Relaxed structures from a DFT study of the I2 stacking fault on (0001) in a random wurtzite Zn0.917Mg0.083O alloy

They can include metastable forms and reference structures, such as a clean host or a free molecule. Learned potentials proposed many of the starting structures, and made any amorphous part.

The alloy (Mg6O72Zn66), relaxed in r2SCAN:
144
Lattice="9.7113 -5.6068 0 0 11.2136 0 0 1.8689 15.6466" pbc="T T T"
Zn 6.462 -1.87 0.316
Zn 1.628 0.934 0.312
Zn 4.857 0.927 0.32
Zn 8.091 0.93 0.306
Zn 0.004 3.744 0.324
Zn 3.24 3.739 0.311
Zn 6.476 3.729 0.302
Zn 9.706 3.732 0.306
Zn 1.618 6.543 0.31
Zn 4.85 6.548 0.302
Mg 8.081 6.535 0.297
Zn 3.239 9.347 0.317
O 6.475 -1.872 2.292
O 1.616 0.934 2.288
O 4.859 0.93 2.293
O 8.093 0.938 2.282
O 0.001 3.729 2.304
O 3.236 3.736 2.286
O 6.473 3.737 2.28
O 1.62 6.546 2.285
O 4.856 6.54 2.281
O 8.1 6.544 2.265
O 0 9.347 2.284
O 3.243 9.344 2.29
Mg 9.709 -3.751 2.909
Zn 4.86 -0.937 2.931
Zn 8.093 -0.927 2.917
Zn 3.238 1.863 2.915
Zn 6.476 1.872 2.916
Zn 1.62 4.68 2.916
Zn 4.855 4.672 2.911
Zn 8.086 4.681 2.908
Zn -0.001 7.48 2.915
Zn 3.241 7.474 2.916
Zn 6.482 7.463 2.913
Zn 1.625 10.278 2.911
O 4.854 -0.932 4.908
O 8.102 -0.938 4.895
O 0.001 1.88 4.875
O 3.231 1.874 4.892
O 6.474 1.873 4.891
O 9.71 1.865 4.891
O 1.613 4.67 4.894
O 4.859 4.677 4.888
O 8.094 4.674 4.885
O 3.241 7.476 4.891
O 6.482 7.475 4.89
O 1.615 10.28 4.889
Zn 6.483 -1.867 5.52
Zn 1.606 0.937 5.522
Zn 4.851 0.948 5.524
Zn 8.086 0.931 5.519
Mg 0.003 3.735 5.519
Zn 3.239 3.748 5.516
Zn 6.476 3.743 5.519
Zn 9.709 3.734 5.516
Zn 1.624 6.539 5.516
Zn 4.862 6.545 5.521
Zn 8.108 6.542 5.52
Zn 3.227 9.343 5.525
O 6.473 -1.866 7.498
O 1.618 0.937 7.498
O 4.856 0.93 7.498
O 8.09 0.93 7.498
O 0.004 3.735 7.485
O 3.235 3.742 7.495
O 6.473 3.741 7.495
O 9.708 3.737 7.493
O 1.616 6.541 7.494
O 4.857 6.547 7.497
O 8.097 6.541 7.496
O 3.241 9.35 7.499
Zn 9.71 -3.734 8.141
Mg 4.858 -0.934 8.113
Zn 8.101 -0.945 8.131
Zn 3.246 1.872 8.127
Zn 6.471 1.872 8.124
Zn 9.707 1.868 8.125
Zn 1.614 4.676 8.136
Zn 4.853 4.677 8.125
Zn 8.092 4.672 8.127
Zn 3.231 7.48 8.121
Zn 6.481 7.479 8.125
Zn 1.616 10.276 8.121
O 4.858 -0.932 10.086
O 8.097 -0.939 10.114
O 0.007 1.875 10.119
O 3.229 1.873 10.11
O 6.473 1.865 10.107
O 9.71 1.869 10.106
O 1.619 4.662 10.114
O 4.852 4.674 10.106
O 8.089 4.67 10.108
O 3.238 7.481 10.105
O 6.475 7.479 10.11
O 1.617 10.281 10.105
Zn 3.242 -0.002 10.737
Zn 6.476 -0.008 10.744
Mg 1.62 2.803 10.75
Zn 4.854 2.804 10.736
Zn 8.09 2.8 10.74
Zn 0.005 5.609 10.74
Zn 3.232 5.614 10.735
Zn 6.471 5.608 10.737
Zn 9.706 5.608 10.734
Zn 1.617 8.412 10.736
Zn 4.856 8.42 10.74
Zn 8.094 -2.809 10.754
O 8.099 -2.803 12.741
O 3.244 0.007 12.72
O 6.464 0.006 12.723
O 1.622 2.802 12.718
O 4.853 2.793 12.72
O 8.088 2.797 12.722
O 0.003 5.602 12.724
O 3.237 5.609 12.719
O 6.471 5.607 12.718
O 1.615 8.408 12.718
O 4.853 8.415 12.72
O 0 11.209 12.718
Zn 6.465 3.738 13.343
Zn 9.706 3.733 13.348
Zn 4.854 6.546 13.348
Zn 3.227 9.351 13.343
Zn 6.473 -1.861 13.35
Zn 1.618 0.93 13.352
Mg 4.854 0.935 13.356
Zn 8.094 0.923 13.35
Zn 0.016 3.738 13.376
Zn 3.242 3.741 13.352
Zn 1.619 6.541 13.354
Zn 8.093 6.529 13.353
O 6.474 -1.869 15.328
O 1.618 0.932 15.328
O 4.853 0.935 15.319
O 8.091 0.927 15.33
O 3.243 3.738 15.328
O 6.471 3.731 15.322
O 9.709 3.733 15.324
O 1.62 6.542 15.33
O 4.857 6.543 15.325
O 8.091 6.542 15.328
O 3.232 9.349 15.322
O 9.705 -1.873 15.352

The alloy (Mg6O72Zn66), relaxed in r2SCAN:
144
Lattice="9.7113 -5.6068 0 0 11.2136 0 1.6186 -0.9345 15.6471" pbc="T T T"
Zn 3.239 -1.867 0.317
Zn 6.462 -1.87 0.316
Zn 9.716 -1.863 0.324
Zn 1.628 0.934 0.312
Zn 4.857 0.927 0.32
Zn 8.091 0.93 0.306
Zn 3.241 3.739 0.311
Zn 6.476 3.728 0.301
Zn 9.706 3.731 0.307
Zn 1.619 6.543 0.309
Zn 4.85 6.548 0.301
Mg 8.081 6.534 0.297
O 8.101 -4.671 2.264
O 3.243 -1.87 2.29
O 6.475 -1.872 2.292
O 9.713 -1.879 2.304
O 1.617 0.934 2.289
O 4.859 0.93 2.293
O 8.093 0.938 2.282
O 3.237 3.735 2.287
O 6.473 3.737 2.28
O 9.711 3.74 2.284
O 1.62 6.546 2.285
O 4.856 6.54 2.28
Mg 9.71 -3.751 2.909
Zn 1.625 -0.936 2.911
Zn 4.86 -0.938 2.931
Zn 8.093 -0.927 2.915
Zn 3.238 1.862 2.915
Zn 6.475 1.872 2.917
Zn 9.711 1.873 2.915
Zn 1.621 4.68 2.916
Zn 4.855 4.672 2.911
Zn 8.087 4.68 2.908
Zn 3.241 7.474 2.916
Zn 6.483 7.463 2.911
O 6.484 -3.74 4.888
O 9.714 -3.728 4.875
O 4.854 -0.932 4.908
O 8.104 -0.938 4.893
O 3.232 1.873 4.893
O 6.473 1.874 4.892
O 9.711 1.865 4.891
O 1.614 4.67 4.893
O 4.86 4.677 4.887
O 8.095 4.673 4.886
O 3.241 7.477 4.892
O 1.615 10.279 4.889
Zn 8.11 -4.673 5.52
Zn 6.483 -1.868 5.516
Mg 9.715 -1.872 5.516
Zn 1.608 0.935 5.523
Zn 4.851 0.947 5.526
Zn 8.086 0.931 5.517
Zn 3.24 3.748 5.514
Zn 6.477 3.743 5.52
Zn 9.71 3.734 5.518
Zn 1.624 6.539 5.516
Zn 4.863 6.546 5.52
Zn 3.227 9.343 5.528
O 8.101 -4.672 7.497
O 3.241 -1.863 7.502
O 6.477 -1.869 7.493
O 9.716 -1.873 7.483
O 1.622 0.933 7.5
O 4.855 0.929 7.5
O 8.089 0.93 7.496
O 3.238 3.744 7.493
O 6.475 3.743 7.496
O 9.708 3.735 7.495
O 1.616 6.54 7.494
O 4.858 6.548 7.495
Zn 6.484 -3.736 8.123
Zn 9.718 -3.734 8.137
Mg 4.865 -0.939 8.112
Zn 8.101 -0.945 8.127
Zn 3.243 1.879 8.127
Zn 6.47 1.873 8.121
Zn 9.707 1.865 8.124
Zn 1.614 4.67 8.131
Zn 4.856 4.679 8.125
Zn 8.094 4.674 8.132
Zn 3.231 7.479 8.121
Zn 1.612 10.272 8.132
O 6.475 -3.733 10.106
O 9.716 -3.742 10.116
O 1.626 -0.929 10.115
O 4.841 -0.926 10.085
O 8.089 -0.937 10.108
O 3.237 1.859 10.111
O 6.47 1.869 10.105
O 9.707 1.867 10.106
O 1.617 4.673 10.11
O 4.855 4.677 10.106
O 8.094 4.675 10.113
O 3.235 7.479 10.105
Zn 4.853 -2.791 10.736
Zn 8.099 -2.807 10.746
Zn 6.463 -0.004 10.736
Zn 9.707 -0.002 10.742
Zn 1.627 2.804 10.742
Zn 4.85 2.809 10.735
Zn 8.088 2.802 10.737
Zn 3.235 5.612 10.738
Zn 6.473 5.612 10.739
Zn 1.611 8.412 10.734
Mg 3.238 0 10.753
Zn 9.714 5.6 10.753
O 9.717 -5.607 12.74
O 4.861 -2.794 12.719
O 8.082 -2.796 12.726
O 3.24 -0.001 12.72
O 6.469 -0.011 12.718
O 9.706 -0.006 12.723
O 1.622 2.799 12.726
O 4.855 2.805 12.719
O 8.089 2.803 12.719
O 3.233 5.605 12.719
O 6.471 5.612 12.721
O 1.618 8.406 12.718
Zn 8.091 -4.665 13.35
Zn 8.082 0.934 13.342
Zn 6.472 3.743 13.349
Zn 1.613 6.537 13.348
Zn 4.846 6.549 13.342
Mg 6.471 -1.868 13.356
Zn 9.712 -1.879 13.352
Zn 1.633 0.935 13.377
Zn 4.86 0.938 13.354
Zn 3.238 3.739 13.355
Zn 9.71 3.726 13.353
Zn 3.235 9.341 13.354
O 8.093 -4.673 15.328
O 6.471 -1.869 15.319
O 9.71 -1.876 15.332
O 4.862 0.934 15.329
O 8.089 0.927 15.322
O 3.239 3.738 15.331
O 6.475 3.739 15.325
O 9.709 3.738 15.328
O 1.617 6.537 15.324
O 4.851 6.546 15.321
O 3.236 9.342 15.33
O 1.612 0.931 15.353

The alloy (Mg6O72Zn66), relaxed in r2SCAN:
144
Lattice="9.7113 -5.6068 0 0 11.2136 0 -1.6186 -0.9345 15.6465" pbc="T T T"
Mg 8.081 -4.679 0.297
Zn 3.239 -1.867 0.317
Zn 6.462 -1.87 0.316
Zn 1.628 0.934 0.312
Zn 4.857 0.927 0.32
Zn 8.091 0.93 0.307
Zn 0.004 3.743 0.324
Zn 3.241 3.738 0.311
Zn 6.476 3.728 0.302
Zn 1.618 6.543 0.309
Zn 4.851 6.548 0.301
Zn -0.006 9.338 0.306
O 8.1 -4.67 2.264
O 3.243 -1.87 2.29
O 6.475 -1.872 2.292
O 1.616 0.934 2.288
O 4.859 0.93 2.293
O 8.093 0.938 2.283
O 0.001 3.728 2.304
O 3.236 3.735 2.287
O 6.473 3.737 2.28
O 1.619 6.546 2.285
O 4.857 6.54 2.28
O -0.001 9.347 2.284
Zn 6.482 -3.751 2.913
Zn 1.624 -0.936 2.911
Zn 4.86 -0.938 2.931
Zn 8.092 -0.927 2.916
Mg -0.002 1.856 2.909
Zn 3.237 1.862 2.915
Zn 6.475 1.872 2.916
Zn 1.621 4.68 2.916
Zn 4.855 4.672 2.911
Zn 8.086 4.681 2.909
Zn 0 7.48 2.916
Zn 3.242 7.474 2.916
O 6.483 -3.739 4.89
O 1.615 -0.935 4.889
O 4.854 -0.932 4.908
O 8.101 -0.937 4.894
O 0 1.88 4.875
O 3.231 1.873 4.893
O 6.472 1.874 4.891
O 1.613 4.671 4.893
O 4.859 4.677 4.887
O 8.094 4.674 4.886
O -0.001 7.473 4.892
O 3.241 7.476 4.891
Zn 8.109 -4.673 5.523
Zn 3.227 -1.871 5.525
Zn 6.482 -1.868 5.52
Zn 1.606 0.935 5.521
Zn 4.851 0.948 5.524
Zn 8.086 0.932 5.518
Mg 0.003 3.736 5.515
Zn 3.24 3.748 5.515
Zn 6.476 3.744 5.521
Zn 1.624 6.54 5.516
Zn 4.863 6.545 5.522
Zn -0.003 9.342 5.52
O 8.101 -4.672 7.499
O 3.242 -1.866 7.499
O 6.473 -1.868 7.498
O 1.618 0.934 7.497
O 4.855 0.929 7.499
O 8.089 0.932 7.496
O 0.003 3.739 7.481
O 3.238 3.744 7.494
O 6.473 3.742 7.497
O 1.616 6.542 7.494
O 4.858 6.546 7.498
O -0.004 9.346 7.496
Zn 6.483 -3.737 8.126
Zn 1.621 -0.941 8.129
Mg 4.858 -0.935 8.112
Zn 8.099 -0.943 8.126
Zn 0.005 1.881 8.138
Zn 3.24 1.875 8.119
Zn 6.469 1.872 8.122
Zn 1.615 4.673 8.129
Zn 4.855 4.678 8.13
Zn 8.088 4.672 8.136
Zn -0.004 7.476 8.123
Zn 3.232 7.478 8.124
O 6.479 -3.742 10.111
O 1.611 -0.93 10.111
O 4.855 -0.937 10.085
O 8.091 -0.935 10.108
O 0.001 1.861 10.115
O 3.234 1.869 10.104
O 6.47 1.865 10.106
O 1.618 4.676 10.108
O 4.857 4.674 10.112
O 8.1 4.678 10.116
O -0.002 7.477 10.105
O 3.24 7.479 10.107
Zn 4.864 -2.8 10.744
Zn 8.098 -2.802 10.742
Mg 0.001 0 10.748
Zn 3.242 -0.003 10.736
Zn 6.466 -0.006 10.742
Zn 1.616 2.808 10.736
Zn 4.852 2.803 10.737
Zn 8.085 2.804 10.733
Zn -0.003 5.609 10.738
Zn 3.238 5.611 10.74
Zn 1.618 8.411 10.737
Zn 6.476 5.602 10.751
O 4.846 -2.795 12.723
O 8.096 -2.808 12.725
O 0.003 -0.002 12.717
O 3.235 -0.011 12.719
O 6.469 -0.006 12.721
O 1.619 2.805 12.72
O 4.853 2.803 12.718
O 8.093 2.799 12.717
O -0.004 5.604 12.719
O 3.235 5.612 12.721
O 6.481 5.607 12.739
O 1.625 8.417 12.721
Zn 4.846 0.934 13.344
Zn 8.087 0.93 13.348
Zn 3.236 3.742 13.349
Zn 1.609 6.547 13.343
Zn 4.855 6.55 13.348
Zn 8.109 -4.672 13.375
Mg 3.235 -1.868 13.356
Zn 6.476 -1.88 13.352
Zn 1.624 0.936 13.351
Zn 0.001 3.738 13.354
Zn 6.474 3.727 13.352
Zn -0.001 9.34 13.353
O 3.234 -1.869 15.319
O 6.472 -1.876 15.331
O 1.624 0.934 15.327
O 4.852 0.927 15.322
O 8.09 0.93 15.324
O 0.001 3.738 15.331
O 3.238 3.739 15.326
O 6.472 3.738 15.327
O 1.614 6.545 15.322
O 4.856 6.541 15.327
O -0.002 9.342 15.329
O 8.086 -4.676 15.352

The alloy (Mg6O72Zn66), relaxed in r2SCAN:
144
Lattice="9.7113 -5.6068 0 0 11.2136 0 1.6186 0.9345 15.6468" pbc="T T T"
Zn 6.462 -1.871 0.314
Zn 9.715 -1.867 0.321
Zn 1.626 0.936 0.311
Zn 4.857 0.927 0.317
Zn 8.092 0.93 0.307
Zn 3.24 3.736 0.309
Zn 6.478 3.729 0.299
Zn 9.706 3.734 0.304
Zn 1.618 6.542 0.307
Zn 4.851 6.546 0.302
Mg 8.08 6.535 0.313
Zn 3.238 9.348 0.314
O 6.475 -1.872 2.29
O 9.712 -1.88 2.302
O 1.616 0.935 2.288
O 4.858 0.931 2.29
O 8.093 0.938 2.283
O 3.237 3.734 2.285
O 6.474 3.737 2.278
O 9.712 3.742 2.283
O 1.62 6.546 2.283
O 4.857 6.54 2.281
O 8.101 6.544 2.275
O 3.243 9.345 2.288
Mg 9.712 -3.75 2.914
Zn 4.86 -0.937 2.929
Zn 8.092 -0.927 2.914
Zn 3.237 1.862 2.916
Zn 6.475 1.872 2.914
Zn 9.712 1.873 2.914
Zn 1.621 4.679 2.913
Zn 4.855 4.671 2.909
Zn 8.087 4.678 2.911
Zn 3.241 7.475 2.914
Zn 6.48 7.465 2.916
Zn 1.625 10.279 2.912
O 9.715 -3.727 4.88
O 4.854 -0.931 4.906
O 8.102 -0.937 4.892
O 3.23 1.872 4.894
O 6.472 1.874 4.889
O 9.711 1.865 4.89
O 1.613 4.67 4.891
O 4.859 4.677 4.885
O 8.094 4.673 4.887
O 3.24 7.477 4.889
O 6.482 7.476 4.892
O 1.616 10.282 4.891
Zn 6.482 -1.866 5.52
Mg 9.714 -1.87 5.516
Zn 1.607 0.936 5.531
Zn 4.851 0.948 5.525
Zn 8.086 0.932 5.516
Zn 3.239 3.748 5.513
Zn 6.476 3.743 5.52
Zn 9.71 3.734 5.517
Zn 1.624 6.538 5.515
Zn 4.861 6.545 5.519
Zn 8.108 6.542 5.519
Zn 3.228 9.343 5.525
O 6.471 -1.864 7.498
O 9.713 -1.868 7.482
O 1.619 0.935 7.51
O 4.858 0.931 7.499
O 8.089 0.931 7.494
O 3.237 3.745 7.492
O 6.474 3.743 7.495
O 9.708 3.735 7.493
O 1.616 6.538 7.493
O 4.856 6.546 7.495
O 8.097 6.542 7.495
O 3.243 9.347 7.5
Zn 9.707 -3.727 8.135
Mg 4.857 -0.933 8.114
Zn 8.098 -0.942 8.128
Zn 3.249 1.88 8.123
Zn 6.472 1.874 8.123
Zn 9.708 1.865 8.121
Zn 1.613 4.67 8.132
Zn 4.855 4.678 8.125
Zn 8.094 4.674 8.126
Zn 3.23 7.476 8.121
Zn 6.48 7.479 8.118
Zn 1.617 10.267 8.125
O 9.714 -3.738 10.107
O 4.854 -0.932 10.082
O 8.089 -0.935 10.103
O 3.231 1.868 10.101
O 6.476 1.868 10.101
O 9.714 1.866 10.097
O 1.616 4.668 10.106
O 4.857 4.671 10.101
O 8.095 4.674 10.102
O 3.236 7.475 10.099
O 6.471 7.476 10.097
O 1.62 10.287 10.103
Zn 6.463 -1.87 10.735
Zn 9.703 -1.87 10.739
Mg 1.617 0.937 10.722
Zn 4.851 0.937 10.732
Zn 8.098 0.936 10.735
Zn 3.241 3.735 10.732
Zn 6.477 3.737 10.731
Zn 9.718 3.734 10.725
Zn 1.62 6.539 10.732
Zn 4.855 6.54 10.73
Zn 8.09 6.547 10.73
Zn 3.239 9.346 10.728
O 6.471 -1.859 12.713
O 9.71 -1.872 12.721
O 1.616 0.939 12.695
O 4.862 0.929 12.714
O 8.086 0.926 12.716
O 3.234 3.737 12.716
O 6.475 3.734 12.712
O 9.714 3.737 12.708
O 1.62 6.541 12.713
O 4.855 6.539 12.712
O 8.093 6.539 12.712
O 3.238 9.349 12.711
Zn 8.08 -2.804 13.344
Zn 3.23 0.01 13.343
Mg 6.472 0 13.347
Zn 9.712 0.002 13.346
Zn 4.852 2.8 13.34
Zn 8.099 2.798 13.337
Zn 3.237 5.605 13.347
Zn 6.475 5.603 13.343
Zn 9.717 5.603 13.347
Zn 1.622 8.411 13.342
Zn 4.857 8.408 13.338
Zn 1.621 2.801 13.364
O 8.095 -2.807 15.327
O 3.236 0 15.325
O 6.472 -0.001 15.314
O 9.709 -0.006 15.331
O 1.608 2.796 15.347
O 4.86 2.802 15.324
O 8.091 2.796 15.322
O 3.237 5.606 15.329
O 6.475 5.607 15.325
O 9.71 5.613 15.325
O 1.617 8.407 15.323
O 4.852 8.414 15.322

The alloy (Mg6O72Zn66), relaxed in r2SCAN:
144
Lattice="9.7113 -5.6068 0 0 11.2136 0 -1.6186 0.9345 15.647" pbc="T T T"
Zn 3.239 -1.867 0.317
Zn 6.464 -1.872 0.314
Zn 1.626 0.935 0.31
Zn 4.857 0.927 0.319
Zn 8.093 0.931 0.307
Zn 0.004 3.741 0.322
Zn 3.241 3.734 0.308
Zn 6.478 3.729 0.299
Zn 1.619 6.542 0.307
Zn 4.852 6.545 0.302
Mg 8.081 6.535 0.312
Zn -0.003 9.342 0.301
O 8.101 -4.67 2.274
O 3.242 -1.87 2.289
O 6.475 -1.872 2.29
O 1.616 0.935 2.287
O 4.858 0.931 2.292
O 8.093 0.938 2.283
O 0.001 3.727 2.303
O 3.236 3.733 2.284
O 6.474 3.737 2.278
O 1.62 6.545 2.283
O 4.857 6.54 2.28
O 0.001 9.349 2.281
Zn 1.625 -0.934 2.912
Zn 4.86 -0.937 2.929
Zn 8.092 -0.927 2.915
Mg 0.001 1.856 2.914
Zn 3.237 1.861 2.916
Zn 6.475 1.872 2.915
Zn 1.621 4.679 2.913
Zn 4.855 4.67 2.909
Zn 8.088 4.678 2.91
Zn 0.001 7.481 2.913
Zn 3.241 7.474 2.915
Zn 6.48 7.464 2.915
O 6.481 -3.737 4.891
O 1.615 -0.932 4.891
O 4.853 -0.931 4.906
O 8.101 -0.937 4.892
O 0.003 1.88 4.88
O 3.23 1.872 4.894
O 6.472 1.874 4.89
O 1.613 4.67 4.891
O 4.859 4.677 4.885
O 8.094 4.673 4.886
O -0.001 7.473 4.889
O 3.24 7.477 4.89
Zn 8.108 -4.672 5.518
Zn 6.481 -1.866 5.52
Zn 1.607 0.936 5.532
Zn 4.851 0.948 5.524
Zn 8.086 0.932 5.516
Mg 0.002 3.737 5.515
Zn 3.239 3.748 5.513
Zn 6.476 3.743 5.519
Zn 1.624 6.539 5.515
Zn 4.861 6.545 5.519
Zn -0.002 9.341 5.517
Zn 3.228 9.343 5.525
O 8.095 -4.671 7.494
O 3.242 -1.867 7.5
O 6.47 -1.864 7.498
O 1.618 0.936 7.512
O 4.857 0.93 7.499
O 8.089 0.932 7.494
O 0.001 3.74 7.481
O 3.237 3.745 7.492
O 6.475 3.744 7.495
O 1.615 6.538 7.493
O 4.856 6.546 7.495
O -0.004 9.342 7.493
Zn 6.479 -3.733 8.121
Mg 4.856 -0.933 8.117
Zn 8.096 -0.942 8.126
Zn -0.006 1.881 8.133
Zn 3.25 1.88 8.125
Zn 6.472 1.875 8.12
Zn 1.613 4.67 8.131
Zn 4.855 4.679 8.124
Zn 8.094 4.676 8.128
Zn -0.004 7.472 8.122
Zn 3.229 7.476 8.12
Zn 1.616 10.266 8.126
O 6.469 -3.733 10.099
O 1.62 -0.928 10.102
O 4.852 -0.933 10.085
O 8.086 -0.933 10.103
O -0.002 1.871 10.105
O 3.233 1.864 10.102
O 6.476 1.871 10.098
O 1.616 4.667 10.105
O 4.858 4.673 10.099
O 8.096 4.678 10.103
O 0 7.473 10.099
O 3.235 7.472 10.098
Zn 8.086 -4.662 10.734
Zn 6.463 -1.864 10.74
Mg 1.611 0.939 10.714
Zn 4.861 0.936 10.734
Zn 8.092 0.936 10.732
Zn -0.011 3.739 10.736
Zn 3.243 3.733 10.728
Zn 6.478 3.74 10.729
Zn 1.618 6.537 10.732
Zn 4.855 6.541 10.731
Zn 0.006 9.342 10.727
Zn 3.237 9.34 10.732
O 8.092 -4.668 12.717
O 3.235 -1.858 12.713
O 6.473 -1.871 12.72
O 1.631 0.927 12.688
O 4.848 0.925 12.716
O 8.094 0.933 12.714
O -0.001 3.736 12.718
O 3.238 3.732 12.711
O 6.476 3.735 12.709
O 1.619 6.538 12.713
O 4.856 6.539 12.712
O 0.002 9.348 12.711
Zn 0.009 0.011 13.339
Zn 6.474 0.004 13.346
Zn 1.617 2.789 13.34
Zn 4.861 2.796 13.337
Zn 8.098 2.805 13.342
Zn 0.001 5.605 13.348
Zn 3.237 5.6 13.343
Zn 6.476 5.6 13.345
Zn 1.622 8.408 13.338
Zn 4.843 8.409 13.344
Zn 8.094 -2.798 13.363
Mg 3.233 0.001 13.354
O 8.082 -2.809 15.348
O 0.002 -0.001 15.323
O 3.235 -0.001 15.318
O 6.473 -0.006 15.331
O 1.624 2.8 15.322
O 4.855 2.796 15.322
O 8.092 2.801 15.323
O 0.001 5.605 15.33
O 3.239 5.606 15.324
O 6.473 5.612 15.326
O 1.616 8.413 15.322
O 4.859 8.406 15.327

The alloy (Mg6O72Zn66), relaxed in r2SCAN:
144
Lattice="9.7113 -5.6068 0 0 11.2136 0 0 -1.8689 15.6468" pbc="T T T"
Mg 8.081 -4.678 0.311
Zn 3.238 -1.866 0.315
Zn 6.462 -1.872 0.314
Zn 1.625 0.935 0.31
Zn 4.856 0.927 0.316
Zn 8.092 0.931 0.308
Zn 0.003 3.741 0.323
Zn 3.241 3.736 0.311
Zn 6.478 3.729 0.3
Zn 9.706 3.735 0.303
Zn 1.619 6.543 0.307
Zn 4.852 6.547 0.301
O 8.102 -4.669 2.274
O 3.243 -1.87 2.288
O 6.474 -1.872 2.29
O 1.616 0.934 2.288
O 4.858 0.93 2.29
O 8.093 0.938 2.284
O 0.001 3.727 2.304
O 3.236 3.734 2.286
O 6.474 3.737 2.279
O 1.62 6.545 2.283
O 4.857 6.54 2.28
O 0.001 9.348 2.283
Zn 6.481 -3.749 2.915
Zn 1.625 -0.935 2.912
Zn 4.859 -0.937 2.929
Zn 8.092 -0.927 2.915
Mg 0.001 1.856 2.914
Zn 3.237 1.861 2.916
Zn 6.475 1.871 2.914
Zn 1.621 4.68 2.914
Zn 4.855 4.671 2.909
Zn 8.087 4.678 2.91
Zn 0.001 7.48 2.913
Zn 3.241 7.474 2.914
O 6.482 -3.738 4.891
O 1.616 -0.932 4.891
O 4.853 -0.932 4.906
O 8.101 -0.938 4.893
O 0.003 1.88 4.88
O 3.23 1.872 4.894
O 6.472 1.874 4.889
O 1.613 4.67 4.892
O 4.859 4.677 4.886
O 8.094 4.674 4.886
O 0 7.472 4.889
O 3.24 7.477 4.89
Zn 8.108 -4.672 5.52
Zn 3.228 -1.871 5.525
Zn 6.481 -1.866 5.52
Zn 1.607 0.935 5.531
Zn 4.851 0.947 5.524
Zn 8.086 0.932 5.515
Mg 0.003 3.736 5.516
Zn 3.239 3.748 5.513
Zn 6.476 3.743 5.519
Zn 9.709 3.734 5.516
Zn 1.624 6.539 5.515
Zn 4.862 6.545 5.52
O 8.096 -4.671 7.495
O 3.242 -1.867 7.5
O 6.471 -1.865 7.497
O 1.619 0.935 7.511
O 4.857 0.929 7.499
O 8.09 0.932 7.494
O 0.002 3.738 7.481
O 3.237 3.744 7.492
O 6.475 3.743 7.494
O 9.707 3.735 7.492
O 1.616 6.539 7.493
O 4.856 6.546 7.495
Zn 6.48 -3.734 8.122
Zn 9.707 -3.727 8.136
Zn 1.616 -0.948 8.126
Mg 4.857 -0.935 8.115
Zn 8.098 -0.942 8.123
Zn 3.249 1.879 8.123
Zn 6.472 1.875 8.12
Zn 9.708 1.867 8.122
Zn 1.614 4.67 8.13
Zn 4.856 4.678 8.123
Zn 8.094 4.675 8.128
Zn 3.23 7.476 8.122
O 6.472 -3.735 10.101
O 1.617 -0.929 10.103
O 4.853 -0.935 10.084
O 8.091 -0.933 10.1
O 0.003 1.868 10.108
O 3.232 1.864 10.102
O 6.475 1.87 10.098
O 1.619 4.67 10.104
O 4.858 4.671 10.099
O 8.095 4.676 10.103
O 0.001 7.476 10.099
O 3.237 7.476 10.099
Zn 8.089 -4.665 10.735
Zn 3.233 -1.866 10.732
Zn 6.47 -1.861 10.737
Zn 9.705 -1.869 10.733
Mg 1.617 0.935 10.72
Zn 4.856 0.933 10.728
Zn 8.093 0.936 10.728
Zn 3.243 3.733 10.728
Zn 6.477 3.738 10.732
Zn 1.62 6.541 10.731
Zn 4.855 6.537 10.732
Zn 0.004 9.343 10.733
O 8.092 -4.674 12.719
O 3.244 -1.872 12.714
O 6.467 -1.877 12.716
O 1.617 0.934 12.694
O 4.855 0.93 12.711
O 8.094 0.932 12.709
O 0.002 3.736 12.715
O 3.236 3.734 12.712
O 6.474 3.736 12.713
O 9.708 3.744 12.716
O 1.619 6.544 12.712
O 4.853 6.551 12.712
Mg 4.853 -2.803 13.348
Zn 8.092 -2.801 13.346
Zn 3.228 0 13.342
Zn 6.478 -0.006 13.338
Zn 1.619 2.796 13.35
Zn 4.856 2.799 13.343
Zn 8.093 2.797 13.345
Zn 0.003 5.606 13.343
Zn 3.239 5.603 13.337
Zn 6.463 5.607 13.342
Zn 1.617 8.417 13.341
Zn 0.008 0.009 13.363
O 9.702 -5.612 15.346
O 4.853 -2.805 15.314
O 8.091 -2.809 15.331
O 3.241 -0.001 15.324
O 6.472 -0.007 15.322
O 9.71 -0.003 15.324
O 1.619 2.802 15.33
O 4.857 2.803 15.325
O 8.091 2.809 15.326
O 3.234 5.61 15.321
O 6.477 5.604 15.326
O 1.618 8.41 15.325
